Relaxed structures: Fm-3m NaF(100) on P-421m AgYTe2(001)

5 cells of NaF(100) on 1 of AgYTe2(001), with [031] along [100]; the film is strained by −0.9% and −0.9% in the plane and +0.5% along its normal. The learned potential PET-MAD placed the film on the substrate, for up to three pairs of terminations. DFT then relaxed up to 6 Å on each side of the interface, with the rest of the substrate held and the rest of the film rigid, and the same atoms of each slab alone.

The interface (10 Ag, 40 F, 40 Na, 20 Te and 10 Y atoms), relaxed in r2SCAN+rVV10:
120
Lattice="7.1244 0 0 0 7.1244 0 0 0 53.76" pbc="T T F"
Te 2.019 1.553 6.776
Te 5.11 5.587 6.774
Y 7.122 3.567 7.634
Ag 0.001 0.004 8.136
Ag 3.559 3.57 8.129
Y 3.564 0.001 8.94
Te 5.609 2.054 9.604
Te 1.514 5.077 9.605
Te 2.12 1.442 11.471
Te 5.004 5.682 11.471
Y 0 3.562 11.858
Ag 0 0 12.795
Ag 3.562 3.562 12.795
Y 3.562 0 13.733
Te 5.682 2.12 14.119
Te 1.442 5.004 14.119
Te 2.12 1.442 16.105
Te 5.004 5.682 16.105
Y 0 3.562 16.492
Ag 0 0 17.429
Ag 3.562 3.562 17.429
Y 3.562 0 18.366
Te 5.682 2.12 18.753
Te 1.442 5.004 18.753
Te 2.12 1.442 20.739
Te 5.004 5.682 20.739
Y 0 3.562 21.125
Ag 0 0 22.063
Ag 3.562 3.562 22.063
Y 3.562 0 23
Te 5.678 2.12 23.376
Te 1.445 5.005 23.376
Te 2.098 1.442 25.365
Te 5.017 5.691 25.376
Y 7.12 3.567 25.763
Ag 3.564 3.561 26.649
Ag 0.002 7.122 26.721
Y 3.549 0.012 27.579
Te 5.669 2.121 27.96
Te 1.457 5.002 27.959
F 3.527 0.041 29.792
Na 1.312 0.767 30.837
Na 4.293 2.279 30.814
Na 7.094 3.614 30.802
Na 2.768 4.951 30.827
Na 5.745 6.465 30.844
F 4.932 4.423 30.947
F 2.131 2.805 30.956
F 6.347 1.452 31.088
F 0.711 5.78 31.077
F 1.437 0.752 33.219
F 4.225 2.16 33.19
Na 2.097 2.913 33.203
F 7.092 3.616 33.241
Na 4.963 4.316 33.199
F 2.834 5.072 33.188
F 5.621 6.477 33.218
Na 6.397 1.48 33.264
Na 0.662 5.752 33.259
Na 3.529 0.054 33.355
Na 1.39 0.773 35.539
F 6.376 1.474 35.538
Na 4.243 2.198 35.528
F 2.107 2.904 35.521
Na 7.092 3.616 35.529
F 4.951 4.327 35.52
Na 2.816 5.033 35.527
F 0.683 5.758 35.536
Na 5.669 6.458 35.538
F 3.529 0.053 35.565
Na 3.529 0.053 37.832
F 1.392 0.766 37.832
Na 6.379 1.478 37.832
F 4.242 2.191 37.832
Na 2.105 2.903 37.832
F 7.092 3.615 37.832
Na 4.954 4.328 37.832
F 2.817 5.04 37.832
Na 0.68 5.753 37.832
F 5.667 6.465 37.832
F 3.529 0.053 40.118
Na 1.392 0.766 40.118
F 6.379 1.478 40.118
Na 4.242 2.191 40.118
F 2.105 2.903 40.118
Na 7.092 3.615 40.118
F 4.954 4.328 40.118
Na 2.817 5.04 40.118
F 0.68 5.753 40.118
Na 5.667 6.465 40.118
Na 3.529 0.053 42.403
F 1.392 0.766 42.403
Na 6.379 1.478 42.403
F 4.242 2.191 42.403
Na 2.105 2.903 42.403
F 7.092 3.615 42.403
Na 4.954 4.328 42.403
F 2.817 5.04 42.403
Na 0.68 5.753 42.403
F 5.667 6.465 42.403
F 3.536 0.058 44.697
Na 1.398 0.769 44.704
F 6.386 1.482 44.697
Na 4.248 2.194 44.704
F 2.111 2.907 44.697
Na 7.098 3.619 44.704
F 4.961 4.332 44.697
Na 2.823 5.044 44.704
F 0.686 5.757 44.697
Na 5.673 6.469 44.704
Na 3.53 0.052 46.984
F 1.393 0.766 47.022
Na 6.38 1.477 46.984
F 4.243 2.191 47.022
Na 2.105 2.902 46.984
F 7.093 3.615 47.022
Na 4.955 4.327 46.984
F 2.818 5.04 47.022
Na 0.68 5.752 46.984
F 5.668 6.465 47.022

The strained slab of Fm-3m NaF(100) alone (40 F and 40 Na atoms), relaxed in r2SCAN+rVV10:
80
Lattice="7.1244 0 0 0 7.1244 0 0 0 30.24" pbc="T T F"
F 3.537 0.048 7.085
Na 1.4 0.76 7.099
F 6.386 1.473 7.082
Na 4.249 2.184 7.1
F 2.112 2.898 7.083
Na 7.099 3.61 7.098
F 4.961 4.323 7.083
Na 2.825 5.036 7.1
F 0.687 5.748 7.082
Na 5.673 6.46 7.1
Na 3.535 0.048 9.39
F 1.398 0.761 9.391
Na 6.385 1.473 9.387
F 4.248 2.186 9.391
Na 2.111 2.898 9.386
F 7.098 3.611 9.39
Na 4.961 4.323 9.386
F 2.824 5.036 9.391
Na 0.686 5.748 9.386
F 5.673 6.461 9.391
F 3.537 0.049 11.687
Na 1.399 0.761 11.688
F 6.386 1.474 11.687
Na 4.249 2.186 11.688
F 2.112 2.898 11.687
Na 7.099 3.611 11.687
F 4.962 4.323 11.687
Na 2.824 5.035 11.688
F 0.687 5.748 11.687
Na 5.675 6.46 11.688
Na 3.537 0.049 13.984
F 1.399 0.761 13.984
Na 6.387 1.474 13.984
F 4.249 2.186 13.984
Na 2.112 2.899 13.984
F 7.099 3.611 13.984
Na 4.962 4.324 13.984
F 2.824 5.036 13.984
Na 0.687 5.748 13.984
F 5.674 6.461 13.984
F 3.537 0.049 16.269
Na 1.399 0.761 16.269
F 6.387 1.474 16.269
Na 4.249 2.186 16.269
F 2.112 2.899 16.269
Na 7.099 3.611 16.269
F 4.962 4.324 16.269
Na 2.824 5.036 16.269
F 0.687 5.748 16.269
Na 5.674 6.461 16.269
Na 3.537 0.049 18.555
F 1.399 0.761 18.555
Na 6.387 1.474 18.555
F 4.249 2.186 18.555
Na 2.112 2.899 18.555
F 7.099 3.611 18.555
Na 4.962 4.324 18.555
F 2.824 5.036 18.555
Na 0.687 5.748 18.555
F 5.674 6.461 18.555
F 3.543 0.053 20.849
F 6.393 1.478 20.849
F 2.119 2.903 20.849
F 4.968 4.328 20.849
F 0.694 5.753 20.849
Na 1.405 0.765 20.856
Na 4.255 2.19 20.856
Na 7.105 3.615 20.856
Na 2.83 5.04 20.856
Na 5.68 6.465 20.856
Na 3.537 0.048 23.136
Na 6.387 1.473 23.136
Na 2.113 2.897 23.136
Na 4.962 4.322 23.136
Na 0.688 5.747 23.136
F 1.401 0.761 23.173
F 4.25 2.186 23.173
F 7.1 3.611 23.173
F 2.826 5.036 23.173
F 5.675 6.461 23.173
